Relaxed crystal structures

Y3NiO6 (P2/m), relaxed in r2SCAN+U:
{"group": "P2/m", "cell": {"a": 5.403, "b": 3.507, "c": 7.118, "beta": 90.56}, "sites": [["Y", "1a", 0, 0, 0], ["Y", "2n", 0.4789, 0.5, 0.7515], ["Ni", "1c", 0, 0, 0.5], ["O", "2m", 0.2092, 0, 0.7107], ["O", "2m", 0.2682, 0, 0.3477], ["O", "2n", 0.26, 0.5, 0.0157]]}

Y3NiO6 (Cmc21), relaxed in r2SCAN+U:
{"group": "Cmc2_1", "cell": {"a": 8.835, "b": 11.078, "c": 5.397}, "sites": [["Y", "8b", 0.1937, 0.1058, 0.45], ["Y", "4a", 0, 0.3974, 0.4043], ["Ni", "4a", 0, 0.1927, -0.0177], ["O", "8b", 0.3397, -0.016, 0.678], ["O", "8b", 0.1572, 0.2629, 0.1629], ["O", "4a", 0, 0.0403, 0.1322], ["O", "4a", 0, 0.2147, 0.6444]]}

Y3NiO6 (R-3), relaxed in r2SCAN+U:
{"group": "R-3", "cell": {"a": 9.356, "c": 10.613}, "sites": [["Y", "18f", 0.0443, 0.2693, 0.2021], ["Ni", "3a", 0, 0, 0], ["Ni", "3b", 0, 0, 0.5], ["O", "18f", 0.0292, 0.2154, 0.4033], ["O", "18f", 0.1765, 0.1486, 0.1073]]}

Y3NiO6 (P-1), relaxed in r2SCAN+U:
{"group": "P-1", "cell": {"a": 3.569, "b": 5.418, "c": 6.829, "alpha": 91.18, "beta": 102.6, "gamma": 91.31}, "sites": [["Y", "1a", 0, 0, 0], ["Y", "2i", 0.6091, 0.5293, 0.2704], ["Ni", "1b", 0, 0, 0.5], ["O", "2i", 0.1529, 0.2943, 0.3873], ["O", "2i", 0.1204, 0.8095, 0.3041], ["O", "2i", 0.5181, 0.2571, 0.0196]]}

Y3NiO6 (P21/c), relaxed in r2SCAN+U:
{"group": "P2_1/n", "cell": {"a": 5.375, "b": 5.572, "c": 8.4, "beta": 94.64}, "sites": [["Ni", "2a", 0, 0, 0], ["Y", "2d", 0, 0, 0.5], ["Y", "4e", 0.4692, 0.0619, 0.2587], ["O", "4e", 0.6431, 0.4337, 0.2526], ["O", "4e", 0.1802, 0.2795, 0.0697], ["O", "4e", 0.7268, 0.1911, -0.0789]]}

Y2O3 (Pnma), no spin, relaxed in r2SCAN+U:
{"group": "Pbnm", "cell": {"a": 5.636, "b": 5.895, "c": 8.485}, "sites": [["Y", "4b", 0.5, 0, 0], ["Y", "4c", 0.9767, 0.0533, 0.25], ["O", "4c", 0.1547, 0.4145, 0.25], ["O", "8d", 0.6882, 0.3088, 0.0841]]}

Y3NiO6 (P21/c), relaxed in r2SCAN+U:
{"group": "P2_1/c", "cell": {"a": 8.038, "b": 5.307, "c": 5.863, "beta": 86.86}, "sites": [["Ni", "2a", 0, 0, 0], ["Y", "2b", 0.5, 0, 0], ["Y", "4e", 0.2154, 0.4727, 0.078], ["O", "4e", 0.2266, 0.6248, 0.4472], ["O", "4e", 0.0473, 0.2037, 0.3214], ["O", "4e", 0.4031, 0.175, 0.318]]}

Y3NiO6 (P-1), relaxed in r2SCAN+U:
{"group": "P-1", "cell": {"a": 6.652, "b": 6.345, "c": 6.339, "alpha": 93.44, "beta": 94.2, "gamma": 92.14}, "sites": [["Ni", "1a", 0, 0, 0], ["Ni", "1h", 0.5, 0.5, 0.5], ["Y", "2i", 0.242, 0.4182, 0.9341], ["Y", "2i", 0.9254, 0.2438, 0.4249], ["Y", "2i", 0.4215, 0.9334, 0.2393], ["O", "2i", 0.3057, 0.0825, 0.9459], ["O", "2i", 0.9564, 0.2903, 0.0749], ["O", "2i", 0.0896, 0.9616, 0.2924], ["O", "2i", 0.1844, 0.4255, 0.5845], ["O", "2i", 0.4396, 0.5686, 0.2071], ["O", "2i", 0.5738, 0.209, 0.4319]]}

Y3NiO6 (Pbam), relaxed in r2SCAN+U:
{"group": "Pbam", "cell": {"a": 7.35, "b": 10.502, "c": 3.536}, "sites": [["Y", "2a", 0, 0, 0], ["Ni", "2c", 0, 0.5, 0], ["Y", "4h", 0.2561, 0.2568, 0.5], ["O", "4g", 0.3422, 0.1316, 0], ["O", "4g", 0.2979, 0.8902, 0], ["O", "4h", 0.0142, 0.1345, 0.5]]}

Y3NiO6 (Pnnm), relaxed in r2SCAN+U:
{"group": "Pnnm", "cell": {"a": 12.765, "b": 6.145, "c": 3.523}, "sites": [["Y", "2a", 0, 0, 0], ["Ni", "2d", 0, 0.5, 0.5], ["Y", "4g", 0.2777, 0.7104, 0], ["O", "4g", 0.4608, 0.7132, 0], ["O", "4g", 0.1734, 0.0041, 0], ["O", "4g", 0.3591, 0.0603, 0]]}

Y3NiO6 (P21/c), relaxed in r2SCAN+U:
{"group": "P2_1/c", "cell": {"a": 18.568, "b": 5.514, "c": 10.868, "beta": 102.22}, "sites": [["Y", "4e", 0.0561, 0.1507, 0.2707], ["Y", "4e", 0.0605, 0.7499, 0.5213], ["Y", "4e", 0.2186, 0.2494, 0.08], ["Y", "4e", 0.2231, 0.6788, 0.8282], ["Y", "4e", 0.3422, 0.2032, 0.8777], ["Y", "4e", 0.3424, 0.7491, 0.119], ["Ni", "4e", 0.4965, 0.7498, 0.4942], ["Ni", "4e", 0.4991, 0.4997, 0.7517], ["O", "4e", 0.0234, 0.0468, 0.8843], ["O", "4e", 0.0241, 0.0467, 0.6327], ["O", "4e", 0.1384, 0.5112, 0.9371], ["O", "4e", 0.1392, 0.5103, 0.6628], ["O", "4e", 0.2662, 0.53, 0.472], ["O", "4e", 0.2713, 0.5269, 0.2221], ["O", "4e", 0.2915, 0.0336, 0.4804], ["O", "4e", 0.2961, 0.0311, 0.2299], ["O", "4e", 0.4372, 0.5004, 0.5422], ["O", "4e", 0.4422, 0.7437, 0.2959], ["O", "4e", 0.4432, 0.0017, 0.5489], ["O", "4e", 0.4485, 0.2442, 0.8083]]}
